Relaxed structures from a DFT study of SiHF adsorbed on Si-terminated tetragonal MoSi2(112)

They can include metastable forms and reference structures, such as a clean host or a free molecule. Learned potentials proposed many of the starting structures, and made any amorphous part.

A slab (FHMo24Si61), relaxed in rev-vdW-DF2 with the first 48 atoms held:
87
Lattice="12.8556 0 0 -3.222 9.6417 0 0 0 25" pbc="T T F"
Si 3.178 3.18 6
Si 9.606 3.18 6
Si -0.039 6.394 6
Si 6.389 6.394 6
Si 3.172 9.608 6
Si 9.6 9.608 6
Si 5.609 2.397 6.673
Si 12.036 2.397 6.673
Si 2.392 5.611 6.673
Si 8.82 5.611 6.673
Si -0.825 8.825 6.673
Si 5.603 8.825 6.673
Mo 1.581 1.583 7.321
Mo 8.009 1.583 7.321
Mo 4.793 4.797 7.321
Mo 11.22 4.797 7.321
Mo 1.576 8.011 7.321
Mo 8.004 8.011 7.321
Si 3.982 0.769 7.968
Si 10.41 0.769 7.968
Si 0.765 3.983 7.968
Si 7.193 3.983 7.968
Si 3.977 7.197 7.968
Si 10.404 7.197 7.968
Si 3.196 3.199 8.641
Si 9.624 3.199 8.641
Si -0.02 6.413 8.641
Si 6.407 6.413 8.641
Si 3.191 9.627 8.641
Si 9.619 9.627 8.641
Mo 5.597 2.385 9.289
Mo 12.024 2.385 9.289
Mo 2.38 5.599 9.289
Mo 8.808 5.599 9.289
Mo -0.836 8.813 9.289
Mo 5.591 8.813 9.289
Si 1.57 1.571 9.937
Si 7.997 1.571 9.937
Si 4.781 4.785 9.937
Si 11.209 4.785 9.937
Si 1.564 7.999 9.937
Si 7.992 7.999 9.937
Si 4 0.787 10.609
Si 10.428 0.787 10.609
Si 0.784 4.001 10.609
Si 7.212 4.001 10.609
Si 3.995 7.215 10.609
Si 10.423 7.215 10.609
Mo 3.193 3.185 11.255
Mo 9.633 3.204 11.32
Mo -0.03 6.406 11.264
Mo 6.392 6.407 11.258
Mo 3.175 9.62 11.264
Mo 9.622 9.617 11.274
Si 2.397 5.616 11.842
Si -0.829 8.822 11.85
Si 5.608 2.394 11.852
Si 12.024 2.405 11.921
Si 8.83 5.607 11.854
Si 5.601 8.825 11.857
Si 1.611 1.582 12.664
Si 7.982 1.569 12.722
Si 4.78 4.792 12.719
Si 11.245 4.811 12.698
Si 1.575 8 12.715
Si 7.97 8.012 12.708
Mo 10.432 0.781 13.147
Mo 0.831 4.016 13.143
Mo 4.013 0.808 13.176
Mo 7.216 4.029 13.16
Mo -2.415 7.235 13.174
Mo 4.009 7.241 13.18
Si 3.186 3.187 13.852
Si 9.497 3.157 13.892
Si -0.025 6.351 13.868
Si 6.338 6.435 13.853
Si 3.156 9.637 13.865
Si 9.59 9.552 13.856
Si 5.603 2.517 14.344
Si 2.451 5.63 14.317
Si 8.669 5.868 14.317
Si -0.634 8.732 14.326
Si -0.439 2.199 14.421
Si 5.556 9.008 14.353
Si 10.795 3.021 15.842
F 11.102 4.374 16.686
H 10.057 2.115 16.774

A slab (FHMo24Si61), relaxed in rev-vdW-DF2 with the first 48 atoms held:
87
Lattice="12.8556 0 0 -3.222 9.6417 0 0 0 25" pbc="T T F"
Si 3.178 3.18 6
Si 9.606 3.18 6
Si -0.039 6.394 6
Si 6.389 6.394 6
Si 3.172 9.608 6
Si 9.6 9.608 6
Si 5.609 2.397 6.673
Si 12.036 2.397 6.673
Si 2.392 5.611 6.673
Si 8.82 5.611 6.673
Si -0.825 8.825 6.673
Si 5.603 8.825 6.673
Mo 1.581 1.583 7.321
Mo 8.009 1.583 7.321
Mo 4.793 4.797 7.321
Mo 11.22 4.797 7.321
Mo 1.576 8.011 7.321
Mo 8.004 8.011 7.321
Si 3.982 0.769 7.968
Si 10.41 0.769 7.968
Si 0.765 3.983 7.968
Si 7.193 3.983 7.968
Si 3.977 7.197 7.968
Si 10.404 7.197 7.968
Si 3.196 3.199 8.641
Si 9.624 3.199 8.641
Si -0.02 6.413 8.641
Si 6.407 6.413 8.641
Si 3.191 9.627 8.641
Si 9.619 9.627 8.641
Mo 5.597 2.385 9.289
Mo 12.024 2.385 9.289
Mo 2.38 5.599 9.289
Mo 8.808 5.599 9.289
Mo -0.836 8.813 9.289
Mo 5.591 8.813 9.289
Si 1.57 1.571 9.937
Si 7.997 1.571 9.937
Si 4.781 4.785 9.937
Si 11.209 4.785 9.937
Si 1.564 7.999 9.937
Si 7.992 7.999 9.937
Si 4 0.787 10.609
Si 10.428 0.787 10.609
Si 0.784 4.001 10.609
Si 7.212 4.001 10.609
Si 3.995 7.215 10.609
Si 10.423 7.215 10.609
Mo 3.193 3.191 11.271
Mo 9.612 3.188 11.259
Mo -0.031 6.404 11.262
Mo 6.396 6.406 11.277
Mo 3.178 9.622 11.264
Mo 9.605 9.618 11.26
Si 2.404 5.607 11.85
Si 8.84 5.591 11.845
Si -0.823 8.824 11.847
Si 5.612 2.403 11.908
Si 12.039 2.403 11.854
Si 5.602 8.825 11.852
Si 1.554 1.588 12.73
Si 7.986 1.591 12.722
Si 4.791 4.789 12.736
Si 11.209 4.816 12.741
Si 1.554 8.019 12.72
Si 7.985 8.049 12.689
Mo 4.009 0.795 13.155
Mo 10.446 0.81 13.17
Mo 0.804 4.029 13.174
Mo 7.268 4.032 13.209
Mo 4.013 7.241 13.175
Mo -2.397 7.258 13.171
Si 9.598 3.222 13.843
Si 6.344 0.017 13.859
Si 12.789 0.015 13.861
Si 3.11 3.231 13.852
Si -0.079 6.442 13.859
Si 6.306 6.423 13.885
Si 11.954 2.604 14.346
Si 2.261 5.882 14.326
Si 8.634 6.02 14.271
Si -0.913 9.06 14.329
Si 5.478 9.084 14.331
Si 5.317 2.584 14.477
Si 7.153 3.298 15.641
H 7.923 2.189 16.282
F 6.982 4.415 16.809

A slab (FHMo24Si61), relaxed in rev-vdW-DF2 with the first 48 atoms held:
87
Lattice="12.8556 0 0 -3.222 9.6417 0 0 0 25" pbc="T T F"
Si 3.178 3.18 6
Si 9.606 3.18 6
Si -0.039 6.394 6
Si 6.389 6.394 6
Si 3.172 9.608 6
Si 9.6 9.608 6
Si 5.609 2.397 6.673
Si 12.036 2.397 6.673
Si 2.392 5.611 6.673
Si 8.82 5.611 6.673
Si -0.825 8.825 6.673
Si 5.603 8.825 6.673
Mo 1.581 1.583 7.321
Mo 8.009 1.583 7.321
Mo 4.793 4.797 7.321
Mo 11.22 4.797 7.321
Mo 1.576 8.011 7.321
Mo 8.004 8.011 7.321
Si 3.982 0.769 7.968
Si 10.41 0.769 7.968
Si 0.765 3.983 7.968
Si 7.193 3.983 7.968
Si 3.977 7.197 7.968
Si 10.404 7.197 7.968
Si 3.196 3.199 8.641
Si 9.624 3.199 8.641
Si -0.02 6.413 8.641
Si 6.407 6.413 8.641
Si 3.191 9.627 8.641
Si 9.619 9.627 8.641
Mo 5.597 2.385 9.289
Mo 12.024 2.385 9.289
Mo 2.38 5.599 9.289
Mo 8.808 5.599 9.289
Mo -0.836 8.813 9.289
Mo 5.591 8.813 9.289
Si 1.57 1.571 9.937
Si 7.997 1.571 9.937
Si 4.781 4.785 9.937
Si 11.209 4.785 9.937
Si 1.564 7.999 9.937
Si 7.992 7.999 9.937
Si 4 0.787 10.609
Si 10.428 0.787 10.609
Si 0.784 4.001 10.609
Si 7.212 4.001 10.609
Si 3.995 7.215 10.609
Si 10.423 7.215 10.609
Mo 3.187 3.196 11.265
Mo 9.615 3.187 11.266
Mo -0.026 6.4 11.265
Mo 6.401 6.404 11.278
Mo 3.184 9.613 11.259
Mo 9.61 9.614 11.261
Si 12.034 2.4 11.848
Si 5.607 2.405 11.854
Si 2.401 5.617 11.906
Si 8.816 5.613 11.853
Si -0.819 8.829 11.85
Si 5.586 8.84 11.856
Si 1.592 1.562 12.73
Si 8.028 1.565 12.728
Si 4.784 4.786 12.732
Si 11.232 4.777 12.724
Si 1.589 7.982 12.735
Si 8.047 8.002 12.679
Mo 4.026 0.805 13.169
Mo 10.468 0.822 13.175
Mo 0.791 4.012 13.158
Mo 7.235 4.017 13.175
Mo -2.405 7.238 13.174
Mo 4.038 7.259 13.212
Si 3.234 3.127 13.849
Si 3.213 9.578 13.836
Si 9.643 3.131 13.867
Si 6.427 6.309 13.875
Si 0.008 6.36 13.859
Si 9.652 9.573 13.863
Si -0.569 2.292 14.327
Si 5.882 2.257 14.341
Si 9.11 5.47 14.323
Si 6.005 8.632 14.295
Si -0.588 8.725 14.333
Si 2.527 5.354 14.479
Si 3.665 6.91 15.71
F 2.757 7.94 16.583
H 4.682 6.394 16.679

A slab (FHMo24Si61), relaxed in rev-vdW-DF2 with the first 48 atoms held:
87
Lattice="12.8556 0 0 -3.222 9.6417 0 0 0 25" pbc="T T F"
Si 3.178 3.18 6
Si 9.606 3.18 6
Si -0.039 6.394 6
Si 6.389 6.394 6
Si 3.172 9.608 6
Si 9.6 9.608 6
Si 5.609 2.397 6.673
Si 12.036 2.397 6.673
Si 2.392 5.611 6.673
Si 8.82 5.611 6.673
Si -0.825 8.825 6.673
Si 5.603 8.825 6.673
Mo 1.581 1.583 7.321
Mo 8.009 1.583 7.321
Mo 4.793 4.797 7.321
Mo 11.22 4.797 7.321
Mo 1.576 8.011 7.321
Mo 8.004 8.011 7.321
Si 3.982 0.769 7.968
Si 10.41 0.769 7.968
Si 0.765 3.983 7.968
Si 7.193 3.983 7.968
Si 3.977 7.197 7.968
Si 10.404 7.197 7.968
Si 3.196 3.199 8.641
Si 9.624 3.199 8.641
Si -0.02 6.413 8.641
Si 6.407 6.413 8.641
Si 3.191 9.627 8.641
Si 9.619 9.627 8.641
Mo 5.597 2.385 9.289
Mo 12.024 2.385 9.289
Mo 2.38 5.599 9.289
Mo 8.808 5.599 9.289
Mo -0.836 8.813 9.289
Mo 5.591 8.813 9.289
Si 1.57 1.571 9.937
Si 7.997 1.571 9.937
Si 4.781 4.785 9.937
Si 11.209 4.785 9.937
Si 1.564 7.999 9.937
Si 7.992 7.999 9.937
Si 4 0.787 10.609
Si 10.428 0.787 10.609
Si 0.784 4.001 10.609
Si 7.212 4.001 10.609
Si 3.995 7.215 10.609
Si 10.423 7.215 10.609
Mo 3.191 3.186 11.265
Mo 9.617 3.19 11.278
Mo -0.029 6.4 11.261
Mo 6.4 6.399 11.259
Mo 3.182 9.624 11.265
Mo 9.609 9.614 11.266
Si -0.827 8.828 11.848
Si 5.618 2.403 11.906
Si 12.033 2.399 11.853
Si 2.397 5.615 11.851
Si 8.802 5.626 11.856
Si 5.602 8.833 11.854
Si 1.593 1.563 12.723
Si 8 1.572 12.733
Si -1.592 4.788 12.679
Si 4.805 4.769 12.734
Si 1.586 7.99 12.73
Si 8.022 7.993 12.727
Mo 4.008 0.798 13.157
Mo 10.452 0.804 13.175
Mo 0.811 4.025 13.174
Mo 7.254 4.045 13.212
Mo -2.393 7.249 13.175
Mo 4.021 7.234 13.168
Si 6.429 6.364 13.837
Si 3.228 9.556 13.848
Si 3.224 3.146 13.859
Si 9.643 3.096 13.875
Si 0.013 6.359 13.863
Si 9.638 9.558 13.867
Si -0.529 2.256 14.323
Si 9.221 5.419 14.295
Si 2.631 5.509 14.332
Si -0.573 8.718 14.326
Si 5.878 8.684 14.341
Si 5.742 2.141 14.479
Si 6.879 3.698 15.71
F 5.969 4.728 16.581
H 7.897 3.184 16.679

A slab (FHMo24Si61), relaxed in rev-vdW-DF2 with the first 48 atoms held:
87
Lattice="12.8556 0 0 -3.222 9.6417 0 0 0 25" pbc="T T F"
Si 3.178 3.18 6
Si 9.606 3.18 6
Si -0.039 6.394 6
Si 6.389 6.394 6
Si 3.172 9.608 6
Si 9.6 9.608 6
Si 5.609 2.397 6.673
Si 12.036 2.397 6.673
Si 2.392 5.611 6.673
Si 8.82 5.611 6.673
Si -0.825 8.825 6.673
Si 5.603 8.825 6.673
Mo 1.581 1.583 7.321
Mo 8.009 1.583 7.321
Mo 4.793 4.797 7.321
Mo 11.22 4.797 7.321
Mo 1.576 8.011 7.321
Mo 8.004 8.011 7.321
Si 3.982 0.769 7.968
Si 10.41 0.769 7.968
Si 0.765 3.983 7.968
Si 7.193 3.983 7.968
Si 3.977 7.197 7.968
Si 10.404 7.197 7.968
Si 3.196 3.199 8.641
Si 9.624 3.199 8.641
Si -0.02 6.413 8.641
Si 6.407 6.413 8.641
Si 3.191 9.627 8.641
Si 9.619 9.627 8.641
Mo 5.597 2.385 9.289
Mo 12.024 2.385 9.289
Mo 2.38 5.599 9.289
Mo 8.808 5.599 9.289
Mo -0.836 8.813 9.289
Mo 5.591 8.813 9.289
Si 1.57 1.571 9.937
Si 7.997 1.571 9.937
Si 4.781 4.785 9.937
Si 11.209 4.785 9.937
Si 1.564 7.999 9.937
Si 7.992 7.999 9.937
Si 4 0.787 10.609
Si 10.428 0.787 10.609
Si 0.784 4.001 10.609
Si 7.212 4.001 10.609
Si 3.995 7.215 10.609
Si 10.423 7.215 10.609
Mo 3.191 3.187 11.263
Mo 9.617 3.188 11.279
Mo -0.03 6.399 11.26
Mo 6.398 6.401 11.26
Mo 3.184 9.623 11.271
Mo 9.609 9.615 11.265
Si 2.394 5.615 11.849
Si 8.801 5.629 11.845
Si -0.826 8.828 11.848
Si 5.615 2.4 11.907
Si 12.034 2.397 11.852
Si 5.604 8.832 11.855
Si 1.592 1.564 12.724
Si 8 1.577 12.736
Si -1.594 4.779 12.686
Si 4.798 4.772 12.717
Si 1.582 7.984 12.728
Si 8.025 7.996 12.729
Mo 4.009 0.796 13.155
Mo 10.451 0.803 13.175
Mo 0.811 4.024 13.173
Mo 7.244 4.055 13.208
Mo 4.024 7.23 13.173
Mo -2.392 7.251 13.171
Si 6.438 6.366 13.839
Si 3.228 3.135 13.859
Si 9.634 3.09 13.887
Si 0.013 6.36 13.863
Si 3.223 9.532 13.851
Si 9.642 9.565 13.866
Si -0.546 2.267 14.323
Si 9.238 5.418 14.269
Si 2.631 5.499 14.329
Si -0.576 8.723 14.328
Si 5.877 8.687 14.347
Si 5.802 2.097 14.475
Si 6.512 3.928 15.644
H 5.405 4.697 16.291
F 7.636 3.757 16.807
